Relaxed point defects in Al2Si2O7 (C2/c)

Each is one defect in a periodic cell, named by the atoms that it adds and removes. Nearby atoms may have rearranged, and its site needn't be the most stable one. Unless it was free, the lattice is the bulk crystal's, which may come from another functional.

One O vacancy (Al16O55Si16, charge +2), loosely relaxed in r2SCAN:
87
Lattice="-0.0093 -3.828 -8.7469 -6.9096 -7.6561 -0.0009 -10.3644 3.828 -0.0013" pbc="T T T"
Al -4.555 -6.873 -8.664
Al -8.21 -10.877 -8.568
Al -11.687 -7.097 -8.569
Al -8.193 -3.273 -8.595
O -16.853 -6.928 -7.884
O -10.014 -6.936 -7.852
O -12.741 -8.267 -7.835
O -9.269 -4.375 -7.783
O -2.332 -4.407 -7.808
O -6.54 -3.161 -7.82
O -13.391 -3.107 -7.8
O -8.889 -9.415 -7.575
O -5.487 -5.711 -7.637
O -12.357 -5.603 -7.573
O -8.87 -1.74 -7.613
Si -9.289 -5.751 -6.972
Si -5.818 -1.941 -6.966
Si -12.716 -1.886 -6.916
O -14.663 -6.294 -6.555
O -7.798 -6.287 -6.6
O -4.327 -2.428 -6.554
O -11.225 -2.345 -6.472
Si -16.195 -6.637 -6.449
Si -6.317 -5.8 -6.177
Si -9.7 -1.953 -6.228
Si -2.836 -1.921 -6.17
Si -13.16 -5.762 -6.146
O -10.112 -5.567 -5.551
O -6.671 -1.77 -5.552
O -6.678 -9.49 -5.482
O -3.247 -5.588 -5.54
O -9.681 -0.386 -5.533
O -5.575 -7.024 -5.367
O -9.732 -8.249 -5.298
O -12.453 -6.96 -5.297
O -6.305 -4.455 -5.333
O -13.227 -4.416 -5.319
O -2.138 -3.14 -5.283
O -9.026 -3.025 -5.229
Al -10.779 -7.063 -4.574
Al -14.281 -3.258 -4.56
Al -7.323 -3.258 -4.557
Al -10.923 0.601 -4.442
Al -6.473 -8.215 -4.181
Al -9.933 -4.393 -4.168
Al -3.052 -4.401 -4.179
Al -6.45 -0.571 -4.188
O -7.501 -7.022 -3.464
O -15.175 -4.517 -3.469
O -8.256 -4.491 -3.462
O -11.037 -3.261 -3.453
O -11.683 -0.739 -3.504
O -4.792 -0.654 -3.48
O -7.588 0.592 -3.539
O -4.031 -3.211 -3.389
O -10.582 -5.886 -3.198
O -7.124 -2.062 -3.194
O -14.108 -2.017 -3.191
O -10.625 1.793 -3.157
Si -14.458 -5.746 -2.633
Si -7.56 -5.7 -2.584
Si -11.011 -1.943 -2.575
Si -4.048 -1.82 -2.628
O -12.96 -5.286 -2.24
O -9.505 -1.474 -2.193
O -2.581 -1.304 -2.199
O -6.078 -5.2 -2.132
Si -11.457 -5.716 -1.804
Si -4.591 -5.715 -1.773
Si -7.991 -1.926 -1.791
Si -1.125 -1.853 -1.764
O -8.419 -5.874 -1.184
O -11.898 -2.044 -1.184
O -4.902 -1.958 -1.221
O -8.402 1.744 -1.216
O -14.896 -3.252 -0.973
O -11.554 0.611 -0.952
O -10.763 -4.489 -0.944
O -7.969 -3.24 -0.885
O -7.301 -0.69 -0.944
O -0.385 -0.672 -0.906
O -4.555 0.631 -0.899
O -3.958 -4.531 -0.763
Al -15.968 -4.416 -0.291
Al -9.102 -4.385 -0.195
Al -12.53 -0.592 -0.173
Al -5.645 -0.529 -0.214

One O vacancy (Al16O55Si16, charge +1, atomic moments summing to 0.4 μB), loosely relaxed in r2SCAN:
87
Lattice="-0.0093 -3.828 -8.7469 -6.9096 -7.6561 -0.0009 -10.3644 3.828 -0.0013" pbc="T T T"
Al -8.208 -10.878 -8.577
Al -11.668 -7.077 -8.563
Al -4.784 -7.099 -8.553
Al -8.184 -3.267 -8.593
O -16.856 -6.937 -7.896
O -12.723 -8.244 -7.825
O -9.998 -6.934 -7.836
O -9.254 -4.374 -7.776
O -2.335 -4.399 -7.825
O -13.435 -3.117 -7.844
O -6.541 -3.123 -7.833
O -8.894 -9.419 -7.578
O -12.359 -5.598 -7.576
O -5.433 -5.573 -7.559
O -8.884 -1.74 -7.621
Si -9.271 -5.746 -6.96
Si -12.76 -1.906 -6.973
Si -5.822 -1.924 -6.965
O -7.78 -6.262 -6.588
Si -16.196 -6.598 -6.473
O -14.638 -6.384 -6.514
O -4.333 -2.413 -6.55
O -11.252 -2.348 -6.51
Si -6.298 -5.752 -6.168
Si -9.735 -1.936 -6.243
Si -2.838 -1.922 -6.17
Si -13.154 -5.782 -6.149
O -3.248 -5.593 -5.566
O -6.676 -1.748 -5.553
O -9.712 -0.37 -5.554
O -6.676 -9.471 -5.484
O -10.098 -5.569 -5.537
O -9.719 -8.249 -5.301
O -12.422 -6.961 -5.28
O -5.593 -6.977 -5.318
O -13.236 -4.438 -5.319
O -6.327 -4.419 -5.3
O -2.14 -3.14 -5.29
O -9.051 -3 -5.232
Al -14.286 -3.261 -4.59
Al -7.348 -3.23 -4.555
Al -10.76 -7.083 -4.543
Al -10.924 0.606 -4.456
Al -6.484 -8.194 -4.18
Al -9.936 -4.389 -4.163
Al -3.055 -4.415 -4.196
Al -6.427 -0.569 -4.178
O -7.547 -7.026 -3.461
O -15.179 -4.527 -3.479
O -8.263 -4.481 -3.46
O -11.685 -0.734 -3.51
O -7.56 0.592 -3.524
O -11.024 -3.255 -3.435
O -4.045 -3.226 -3.416
O -4.78 -0.683 -3.446
O -10.583 -5.884 -3.187
O -14.081 -2.054 -3.226
O -7.122 -2.049 -3.195
O -10.64 1.799 -3.167
Si -14.454 -5.739 -2.63
Si -7.551 -5.693 -2.592
Si -10.996 -1.922 -2.576
Si -4.082 -1.884 -2.564
O -12.957 -5.278 -2.226
O -6.051 -5.229 -2.185
O -9.49 -1.422 -2.229
O -2.6 -1.36 -2.169
Si -11.456 -5.721 -1.79
Si -4.555 -5.725 -1.804
Si -7.99 -1.897 -1.797
Si -1.127 -1.869 -1.758
O -8.401 -5.859 -1.183
O -11.846 -2.038 -1.174
O -4.929 -2.034 -1.164
O -8.403 1.745 -1.219
O -14.899 -3.262 -0.993
O -10.758 -4.501 -0.924
O -3.847 -4.544 -0.906
O -8.016 -3.22 -0.918
O -7.286 -0.684 -0.934
O -0.389 -0.666 -0.925
O -11.486 0.605 -0.93
O -4.551 0.615 -0.905
Al -15.976 -4.412 -0.298
Al -9.088 -4.381 -0.19
Al -12.55 -0.561 -0.186
Al -5.608 -0.564 -0.188

One Al vacancy (Al15O56Si16, charge -3), loosely relaxed in r2SCAN:
87
Lattice="-0.0093 -3.828 -8.7469 -6.9096 -7.6561 -0.0009 -10.3644 3.828 -0.0013" pbc="T T T"
Al -8.237 -3.285 -8.58
Al -11.67 -7.12 -8.545
Al -4.672 -7.068 -8.542
Al -1.283 -3.265 -8.525
O -5.814 -8.237 -7.958
O -12.8 -8.256 -7.855
O -9.99 -6.976 -7.864
O -2.399 -4.43 -7.868
O -6.56 -3.177 -7.878
O -16.89 -6.957 -7.781
O -9.272 -4.46 -7.813
O -13.357 -3.126 -7.757
O -8.882 -9.419 -7.614
O -5.437 -5.606 -7.588
O -8.875 -1.806 -7.594
O -12.333 -5.608 -7.544
Si -5.903 -9.487 -6.95
Si -5.833 -1.971 -7.029
Si -9.299 -5.797 -6.945
Si -12.672 -1.854 -6.895
O -4.325 -2.411 -6.761
O -7.792 -6.26 -6.556
O -14.731 -6.081 -6.562
O -11.133 -2.079 -6.372
Si -6.272 -5.813 -6.17
Si -13.221 -5.705 -6.152
Si -2.847 -1.96 -6.195
Si -9.542 -1.856 -6.079
O -6.776 -9.201 -5.668
O -10.204 -5.637 -5.569
O -6.636 -1.89 -5.605
O -3.199 -5.596 -5.519
O -9.896 -8.224 -5.423
O -2.253 -3.157 -5.373
O -12.68 -7.009 -5.311
O -5.511 -6.974 -5.338
O -6.286 -4.48 -5.307
O -13.129 -4.39 -5.258
O -9.008 -3.244 -5.34
O -8.921 -0.669 -5.22
Al -11 -7.187 -4.556
Al -7.339 -3.327 -4.578
Al -14.262 -3.227 -4.556
Al -7.225 -0.525 -4.541
Al -9.935 -4.448 -4.202
Al -2.901 -4.303 -4.203
Al -6.515 -8.401 -4.15
O -7.455 -7.067 -3.474
O -8.258 -4.588 -3.48
O -15.142 -4.507 -3.485
O -4.099 -3.288 -3.398
O -10.875 -3.235 -3.395
O -4.758 -0.723 -3.418
O -7.316 -2.045 -3.295
O -11.8 -0.751 -3.328
O -7.49 0.622 -3.303
O -10.692 -5.895 -3.24
O -14.088 -2.071 -3.187
O -10.454 1.806 -3.041
Si -7.51 -5.759 -2.594
Si -14.464 -5.663 -2.555
Si -11.011 -1.872 -2.567
Si -4.058 -1.908 -2.602
O -6.046 -5.193 -2.172
O -12.971 -5.128 -2.164
O -2.546 -1.511 -2.141
O -9.541 -1.359 -2.093
Si -11.505 -5.719 -1.815
Si -4.539 -5.687 -1.79
Si -8.054 -1.899 -1.827
Si -11.379 1.889 -1.769
O -8.381 -5.918 -1.194
O -4.906 -2.067 -1.161
O -11.832 -2.099 -1.122
O -8.352 1.819 -1.127
O -8.051 -3.263 -1.003
O -4.632 0.606 -0.956
O -10.755 -4.564 -0.911
O -3.779 -4.513 -0.895
O -14.963 -3.191 -0.914
O -7.316 -0.746 -0.919
O -0.386 -0.688 -0.836
O -11.383 0.603 -0.8
Al -9.08 -4.425 -0.224
Al -12.476 -0.58 -0.177
Al -5.642 -0.608 -0.234
Al -9.082 3.279 -0.155

One Al vacancy (Al15O56Si16, charge -2, atomic moments summing to 0.9 μB), loosely relaxed in r2SCAN:
87
Lattice="-0.0093 -3.828 -8.7469 -6.9096 -7.6561 -0.0009 -10.3644 3.828 -0.0013" pbc="T T T"
Al -8.239 -3.293 -8.586
Al -8.186 -10.913 -8.534
Al -11.672 -7.12 -8.549
Al -4.678 -7.072 -8.535
O -12.804 -8.256 -7.861
O -5.816 -8.249 -7.94
O -6.561 -3.179 -7.881
O -16.892 -6.972 -7.777
O -9.994 -6.987 -7.848
O -9.28 -4.464 -7.821
O -2.381 -4.412 -7.833
O -13.355 -3.119 -7.765
O -8.876 -9.415 -7.611
O -5.436 -5.612 -7.587
O -8.875 -1.814 -7.595
O -12.339 -5.61 -7.548
Si -5.894 -9.512 -6.95
Si -5.846 -1.968 -7.035
Si -9.299 -5.795 -6.947
Si -12.665 -1.868 -6.891
O -4.333 -2.412 -6.765
O -7.794 -6.261 -6.551
O -14.733 -6.098 -6.548
O -11.133 -2.089 -6.368
Si -6.275 -5.81 -6.17
Si -13.217 -5.712 -6.153
Si -2.866 -1.95 -6.224
Si -9.541 -1.864 -6.081
O -6.783 -9.21 -5.659
O -10.202 -5.645 -5.566
O -6.642 -1.888 -5.61
O -3.203 -5.595 -5.521
O -9.887 -8.241 -5.399
O -2.275 -3.151 -5.369
O -12.671 -7.013 -5.313
O -5.519 -6.985 -5.334
O -6.274 -4.483 -5.299
O -13.132 -4.392 -5.264
O -9.006 -3.25 -5.343
O -8.936 -0.666 -5.223
Al -10.997 -7.166 -4.558
Al -7.337 -3.327 -4.58
Al -14.259 -3.235 -4.555
Al -7.237 -0.526 -4.549
Al -6.498 -8.359 -4.159
Al -9.937 -4.441 -4.202
Al -2.92 -4.335 -4.192
O -7.461 -7.068 -3.46
O -8.259 -4.583 -3.48
O -15.145 -4.503 -3.472
O -4.086 -3.271 -3.412
O -10.883 -3.219 -3.404
O -4.74 -0.726 -3.428
O -7.311 -2.04 -3.3
O -11.791 -0.723 -3.333
O -7.486 0.629 -3.314
O -10.693 -5.888 -3.24
O -14.084 -2.061 -3.189
O -10.458 1.817 -3.053
Si -14.453 -5.664 -2.551
Si -7.512 -5.749 -2.592
Si -11.002 -1.862 -2.564
Si -4.056 -1.903 -2.585
O -6.042 -5.19 -2.176
O -12.968 -5.125 -2.155
O -2.542 -1.51 -2.141
O -9.536 -1.344 -2.103
Si -11.501 -5.718 -1.812
Si -4.542 -5.691 -1.785
Si -8.05 -1.893 -1.833
Si -11.391 1.882 -1.755
O -8.375 -5.913 -1.189
O -4.907 -2.071 -1.159
O -11.83 -2.092 -1.128
O -8.363 1.811 -1.137
O -8.052 -3.255 -1.005
O -4.624 0.594 -0.968
O -10.752 -4.563 -0.91
O -3.785 -4.51 -0.897
O -14.966 -3.195 -0.912
O -7.312 -0.742 -0.925
O -0.382 -0.698 -0.846
O -11.382 0.592 -0.806
Al -9.079 -4.417 -0.227
Al -12.48 -0.584 -0.175
Al -5.645 -0.606 -0.231
Al -9.072 3.266 -0.153

One Si vacancy (Al16O56Si15, charge -4), loosely relaxed in r2SCAN:
87
Lattice="-0.0093 -3.828 -8.7469 -6.9096 -7.6561 -0.0009 -10.3644 3.828 -0.0013" pbc="T T T"
Al -8.109 -10.85 -8.652
Al -4.693 -6.994 -8.637
Al -11.743 -7.059 -8.539
O -5.657 -8.25 -7.912
O -13.385 -3.028 -7.893
O -16.843 -6.917 -7.79
O -10.048 -6.942 -7.829
O -2.08 -4.41 -7.786
O -6.513 -3.134 -7.801
O -12.7 -8.24 -7.706
O -9.135 -1.769 -7.672
O -8.898 -9.396 -7.589
O -12.398 -5.568 -7.597
O -5.493 -5.603 -7.622
O -9.069 -4.474 -7.581
Si -16.168 -5.693 -6.967
Si -5.815 -1.999 -6.951
Si -9.233 -5.859 -6.877
Si -12.651 -1.904 -6.945
O -7.761 -6.465 -6.562
O -4.287 -2.455 -6.556
O -14.701 -6.199 -6.462
O -11.26 -2.521 -6.389
Si -6.296 -5.849 -6.193
Si -13.185 -5.726 -6.155
Si -9.749 -1.963 -6.152
Si -2.806 -1.928 -6.165
O -6.76 -9.306 -5.676
O -3.203 -5.521 -5.571
O -10.069 -5.651 -5.462
O -6.634 -1.82 -5.511
O -5.479 -6.994 -5.369
O -9.801 -8.23 -5.35
O -12.477 -6.921 -5.277
O -6.357 -4.51 -5.347
O -13.166 -4.364 -5.335
O -9.77 -0.601 -5.333
O -9.007 -3.118 -5.217
O -2.089 -3.087 -5.248
Al -14.239 -3.21 -4.583
Al -10.826 -7.116 -4.503
Al -7.337 -3.359 -4.502
Al -10.752 0.593 -4.507
Al -3.036 -4.314 -4.172
Al -6.475 -0.602 -4.184
Al -6.458 -8.348 -4.132
Al -9.841 -4.453 -4.088
O -7.52 -7.035 -3.696
O -15.087 -4.427 -3.473
O -4.256 -3.24 -3.541
O -11.734 -0.715 -3.46
O -4.833 -0.706 -3.472
O -7.52 0.581 -3.475
O -8.19 -4.622 -3.385
O -10.999 -3.295 -3.438
O -10.136 1.617 -3.301
O -10.665 -5.901 -3.155
O -7.179 -2.088 -3.196
O -14.034 -2.019 -3.215
Si -14.583 -5.74 -2.621
Si -11.044 -1.932 -2.613
Si -4.088 -1.931 -2.567
Si -7.457 -6.057 -2.425
O -9.534 -1.487 -2.263
O -13.047 -5.282 -2.191
O -5.999 -5.312 -2.132
O -2.649 -1.622 -2.107
Si -11.562 -5.754 -1.77
Si -4.46 -5.68 -1.76
Si -8.041 -1.919 -1.804
O -7.038 -7.583 -1.268
O -8.574 -5.813 -1.195
O -11.876 -2.075 -1.199
O -5.144 -2.069 -1.239
O -8.488 1.854 -1.198
O -3.716 -4.414 -0.992
O -7.508 -0.637 -0.963
O -10.871 -4.53 -0.888
O -8.088 -3.215 -0.887
O -4.673 0.557 -0.934
O -14.71 -3.144 -0.822
O -10.867 0.336 -0.456
Al -15.989 -4.26 -0.307
Al -9.175 -4.393 -0.214
Al -5.861 -0.518 -0.192
Al -12.37 -0.435 -0.218
Al -9.175 0.53 -0.111

One Si vacancy (Al16O56Si15, charge -3, atomic moments summing to 0.8 μB), loosely relaxed in r2SCAN:
87
Lattice="-0.0093 -3.828 -8.7469 -6.9096 -7.6561 -0.0009 -10.3644 3.828 -0.0013" pbc="T T T"
Al -8.098 -10.842 -8.649
Al -4.683 -7.025 -8.607
Al -11.728 -7.072 -8.536
O -5.648 -8.269 -7.877
O -13.376 -3.051 -7.895
O -10.042 -6.96 -7.808
O -16.843 -6.931 -7.778
O -2.106 -4.424 -7.835
O -6.511 -3.127 -7.794
O -12.713 -8.231 -7.715
O -9.141 -1.769 -7.683
O -8.877 -9.393 -7.575
O -12.368 -5.575 -7.58
O -5.491 -5.614 -7.623
O -9.1 -4.48 -7.622
Si -16.137 -5.731 -6.953
Si -5.822 -1.981 -6.951
Si -12.655 -1.906 -6.964
Si -9.235 -5.848 -6.887
O -7.763 -6.438 -6.559
O -4.295 -2.434 -6.558
O -14.669 -6.251 -6.486
O -11.263 -2.497 -6.386
Si -6.298 -5.833 -6.187
Si -13.174 -5.745 -6.152
Si -9.747 -1.954 -6.155
Si -2.808 -1.938 -6.17
O -6.685 -9.368 -5.618
O -3.229 -5.554 -5.598
O -10.065 -5.65 -5.467
O -6.641 -1.806 -5.511
O -9.778 -8.269 -5.297
O -5.522 -6.999 -5.349
O -12.465 -6.931 -5.262
O -6.333 -4.493 -5.334
O -13.192 -4.391 -5.32
O -2.098 -3.141 -5.305
O -9.751 -0.601 -5.314
O -9.006 -3.123 -5.237
Al -14.279 -3.245 -4.589
Al -10.807 -7.107 -4.516
Al -7.342 -3.339 -4.517
Al -10.792 0.584 -4.547
Al -3.012 -4.38 -4.211
Al -6.494 -0.585 -4.189
Al -6.535 -8.309 -4.12
Al -9.833 -4.449 -4.096
O -7.565 -6.98 -3.69
O -15.154 -4.489 -3.475
O -4.122 -3.223 -3.524
O -11.731 -0.746 -3.479
O -4.836 -0.702 -3.468
O -7.556 0.598 -3.478
O -8.187 -4.583 -3.375
O -10.978 -3.304 -3.421
O -10.525 1.713 -3.271
O -10.641 -5.91 -3.154
O -7.157 -2.083 -3.193
O -14.056 -2.043 -3.233
Si -14.527 -5.732 -2.597
Si -11.025 -1.937 -2.607
Si -4.114 -1.915 -2.598
Si -7.472 -5.988 -2.436
O -9.52 -1.462 -2.256
O -13.015 -5.274 -2.185
O -5.996 -5.288 -2.128
O -2.617 -1.491 -2.136
Si -11.522 -5.753 -1.764
Si -4.462 -5.692 -1.764
Si -8.028 -1.911 -1.801
O -7.046 -7.59 -1.263
O -8.563 -5.792 -1.185
O -11.859 -2.082 -1.191
O -5.023 -2.059 -1.221
O -8.513 1.835 -1.23
O -3.709 -4.429 -0.995
O -7.45 -0.643 -0.978
O -10.85 -4.535 -0.875
O -8.075 -3.202 -0.877
O -4.642 0.545 -0.942
O -14.715 -3.163 -0.841
O -10.907 0.364 -0.48
Al -16 -4.266 -0.315
Al -9.155 -4.383 -0.195
Al -12.364 -0.475 -0.197
Al -5.843 -0.499 -0.165
Al -9.221 0.545 -0.121

One interstitial O atom (Al16O57Si16, charge -2), loosely relaxed in r2SCAN:
89
Lattice="-0.0093 -3.828 -8.7469 -6.9096 -7.6561 -0.0009 -10.3644 3.828 -0.0013" pbc="T T T"
Al -11.644 -7.062 -8.566
Al -4.655 -6.992 -8.501
Al -8.235 -3.218 -8.524
Al -1.283 -3.403 -8.36
O -2.618 -4.556 -8.121
O -16.776 -6.787 -8.036
O -9.254 -4.461 -7.872
O -12.733 -8.221 -7.836
O -5.791 -8.106 -7.794
O -9.976 -6.984 -7.826
O -13.392 -3.138 -7.757
O -6.558 -3.099 -7.815
O -12.302 -5.59 -7.562
O -8.952 -1.724 -7.58
O -8.894 -9.467 -7.521
O -5.439 -5.531 -7.549
Si -9.286 -5.759 -6.962
Si -16.15 -5.669 -7.037
Si -5.851 -1.89 -6.956
Si -12.535 -1.814 -6.943
O -14.664 -6.165 -6.618
O -4.353 -2.363 -6.563
O -11.223 -0.546 -6.556
O -7.788 -6.228 -6.536
O -11.222 -2.811 -6.542
Si -13.175 -5.719 -6.165
Si -6.29 -5.732 -6.152
Si -9.902 -1.819 -6.163
Si -2.871 -1.869 -6.124
O -6.66 -9.446 -5.629
O -10.155 -5.58 -5.568
O -3.153 -5.545 -5.546
O -6.676 -1.75 -5.54
O -9.781 -8.142 -5.352
O -12.509 -6.959 -5.309
O -5.57 -6.942 -5.297
O -6.316 -4.401 -5.28
O -9.037 -3.142 -5.346
O -13.206 -4.436 -5.236
O -2.25 -2.966 -5.112
O -9.455 -0.715 -5.002
Al -10.815 0.436 -4.805
Al -10.855 -7.043 -4.568
Al -14.249 -3.2 -4.6
Al -7.418 -3.235 -4.579
Al -6.48 -8.272 -4.204
Al -3.043 -4.354 -4.163
Al -9.927 -4.342 -4.248
Al -6.515 -0.566 -4.178
O -15.178 -4.503 -3.478
O -11.717 -0.714 -3.514
O -4.816 -0.7 -3.485
O -7.501 -7.072 -3.435
O -8.275 -4.548 -3.448
O -4.154 -3.26 -3.361
O -10.933 -3.214 -3.392
O -7.434 0.649 -3.375
O -10.607 1.739 -3.276
O -10.654 -5.845 -3.229
O -7.19 -2.051 -3.189
O -14.093 -2.02 -3.216
Si -14.428 -5.648 -2.574
Si -4.089 -1.875 -2.583
Si -10.983 -1.848 -2.581
Si -7.564 -5.747 -2.545
O -2.576 -1.384 -2.29
O -12.955 -5.075 -2.2
O -6.065 -5.244 -2.142
O -9.508 -1.358 -2.117
Si -1.084 -1.888 -1.861
Si -11.488 -5.65 -1.821
Si -4.547 -5.695 -1.783
Si -8.019 -1.885 -1.759
O -11.842 -2.028 -1.168
O -8.349 1.798 -1.16
O -8.4 -5.939 -1.129
O -4.895 -2.002 -1.144
O -14.853 -3.251 -0.998
O -11.513 0.599 -1.006
O -4.673 0.661 -0.994
O -10.737 -4.513 -0.905
O -3.834 -4.514 -0.878
O -8.045 -3.246 -0.93
O -7.286 -0.698 -0.888
O -0.363 -0.734 -0.913
Al -9.06 -4.461 -0.185
Al -15.963 -4.36 -0.22
Al -5.616 -0.534 -0.178
Al -12.519 -0.518 -0.137

One interstitial O atom (Al16O57Si16, charge -1, atomic moments summing to 0.9 μB), loosely relaxed in r2SCAN:
89
Lattice="-0.0093 -3.828 -8.7469 -6.9096 -7.6561 -0.0009 -10.3644 3.828 -0.0013" pbc="T T T"
Al -11.658 -7.059 -8.563
Al -8.234 -3.237 -8.556
Al -4.68 -7.005 -8.51
Al -1.249 -3.31 -8.467
O -16.777 -6.801 -8.018
O -2.487 -4.519 -8.012
O -9.256 -4.455 -7.867
O -12.753 -8.214 -7.845
O -5.79 -8.121 -7.775
O -9.987 -6.975 -7.822
O -13.403 -3.114 -7.78
O -6.567 -3.098 -7.826
O -12.316 -5.581 -7.562
O -5.429 -5.53 -7.55
O -8.96 -1.751 -7.599
O -8.89 -9.456 -7.539
Si -9.283 -5.757 -6.959
Si -16.148 -5.683 -7.014
Si -5.858 -1.886 -6.969
Si -12.56 -1.897 -6.902
O -14.67 -6.189 -6.589
O -4.356 -2.355 -6.584
O -7.782 -6.222 -6.543
O -11.218 -2.836 -6.542
O -11.236 -0.57 -6.535
Si -13.177 -5.726 -6.159
Si -6.284 -5.732 -6.154
Si -9.861 -1.923 -6.193
Si -2.876 -1.865 -6.143
O -6.674 -9.449 -5.613
O -10.142 -5.567 -5.559
O -3.15 -5.57 -5.527
O -6.678 -1.742 -5.546
O -9.768 -8.142 -5.361
O -12.488 -6.953 -5.301
O -5.568 -6.942 -5.293
O -6.293 -4.401 -5.281
O -9.014 -3.135 -5.327
O -13.209 -4.429 -5.248
O -2.267 -2.972 -5.124
O -9.589 -0.701 -5.103
Al -10.867 0.512 -4.716
Al -10.83 -7.038 -4.565
Al -14.258 -3.22 -4.573
Al -7.381 -3.237 -4.572
Al -6.481 -8.25 -4.209
Al -9.922 -4.352 -4.221
Al -3.062 -4.358 -4.155
Al -6.476 -0.563 -4.181
O -15.182 -4.512 -3.476
O -8.261 -4.53 -3.451
O -11.732 -0.694 -3.496
O -4.796 -0.689 -3.474
O -7.508 -7.063 -3.437
O -10.948 -3.205 -3.414
O -7.484 0.623 -3.426
O -4.155 -3.256 -3.35
O -10.624 1.754 -3.268
O -10.63 -5.85 -3.212
O -14.095 -2.021 -3.208
O -7.171 -2.044 -3.197
Si -14.441 -5.683 -2.595
Si -7.551 -5.731 -2.56
Si -4.09 -1.874 -2.569
Si -10.992 -1.848 -2.586
O -12.957 -5.152 -2.21
O -2.581 -1.38 -2.241
O -9.504 -1.35 -2.168
O -6.06 -5.239 -2.134
Si -11.478 -5.675 -1.806
Si -4.545 -5.698 -1.774
Si -8.021 -1.879 -1.782
Si -1.085 -1.882 -1.841
O -11.836 -2.02 -1.169
O -8.366 1.787 -1.179
O -8.401 -5.911 -1.145
O -4.907 -2.002 -1.138
O -14.845 -3.254 -0.993
O -11.489 0.609 -0.98
O -4.624 0.643 -0.954
O -10.751 -4.507 -0.909
O -3.836 -4.512 -0.871
O -8.056 -3.229 -0.939
O -7.291 -0.688 -0.911
O -0.358 -0.707 -0.927
Al -15.952 -4.366 -0.229
Al -9.078 -4.427 -0.185
Al -5.634 -0.534 -0.178
Al -12.516 -0.522 -0.15

One interstitial Si atom (Al16O56Si17, charge +4), loosely relaxed in r2SCAN:
89
Lattice="-0.0093 -3.828 -8.7469 -6.9096 -7.6561 -0.0009 -10.3644 3.828 -0.0013" pbc="T T T"
Al -4.766 -7.086 -8.582
Al -11.616 -7.016 -8.629
Al -1.298 -3.262 -8.459
O -12.726 -8.166 -7.983
O -9.93 -6.786 -7.968
O -13.418 -3.051 -7.958
O -5.762 -8.27 -7.785
O -2.483 -4.307 -7.76
O -6.528 -3.078 -7.76
O -16.901 -7.039 -7.73
O -12.327 -5.565 -7.6
O -5.482 -5.587 -7.605
O -8.83 -4.315 -7.594
O -8.831 -9.357 -7.532
O -8.812 -1.783 -7.379
Si -5.703 -1.781 -7.078
Si -2.451 -5.686 -6.981
Si -16.169 -5.788 -6.925
Si -9.206 -5.819 -6.887
O -7.774 -6.475 -6.57
Si -7.777 -3.135 -6.583
O -11.296 -2.308 -6.6
O -14.677 -6.298 -6.545
O -4.289 -2.269 -6.544
Si -13.187 -5.759 -6.192
Si -6.338 -5.841 -6.24
Si -9.876 -1.818 -6.068
Si -2.782 -1.822 -6.136
O -6.768 -1.764 -5.779
O -3.282 -5.572 -5.559
O -6.691 -4.319 -5.566
O -6.675 -9.406 -5.52
O -10.085 -5.538 -5.549
O -13.198 -4.396 -5.368
O -9.011 -3.095 -5.4
O -9.696 -8.112 -5.331
O -12.468 -6.989 -5.337
O -5.612 -6.811 -5.161
O -2.199 -3.039 -5.177
O -9.803 -0.576 -5.115
Al -14.244 -3.275 -4.565
Al -10.821 -7.045 -4.549
Al -10.869 0.65 -4.523
Al -6.496 -0.613 -4.29
Al -9.805 -4.376 -4.168
Al -3.069 -4.389 -4.195
Al -6.448 -8.249 -4.147
Al -6.44 -3.817 -3.759
O -4.517 -3.343 -3.584
O -15.136 -4.558 -3.498
O -8.159 -4.632 -3.458
O -10.747 -3.095 -3.468
O -4.766 -0.755 -3.52
O -11.776 -0.618 -3.392
O -7.476 0.522 -3.393
O -7.587 -7.229 -3.322
O -7.063 -2.169 -3.27
O -10.611 -5.84 -3.197
O -14.035 -2.066 -3.205
O -10.552 1.735 -3.127
Si -14.44 -5.749 -2.592
Si -4.187 -1.988 -2.614
Si -10.985 -1.812 -2.592
Si -7.614 -5.872 -2.537
O -6.049 -5.17 -2.453
O -12.982 -5.178 -2.167
O -2.616 -1.947 -2.164
O -9.464 -1.275 -1.994
Si -7.907 -1.987 -1.868
Si -11.484 -5.69 -1.786
Si -4.548 -5.732 -1.827
Si -11.402 1.842 -1.732
O -5.055 -2.088 -1.222
O -11.85 -2.01 -1.215
O -8.5 1.706 -1.208
O -8.341 -5.929 -1.099
O -3.844 -4.508 -0.978
O -7.956 -3.33 -1.049
O -15.148 -3.215 -0.995
O -7.369 -0.743 -0.961
O -10.708 -4.506 -0.926
O -4.641 0.613 -0.939
O -0.461 -0.784 -0.787
O -11.053 0.481 -0.787
Al -9.083 0.076 -0.665
Al -9.041 -4.401 -0.197
Al -12.524 -0.548 -0.195
Al -5.726 -0.536 -0.224
Al -9.079 3.184 -0.121
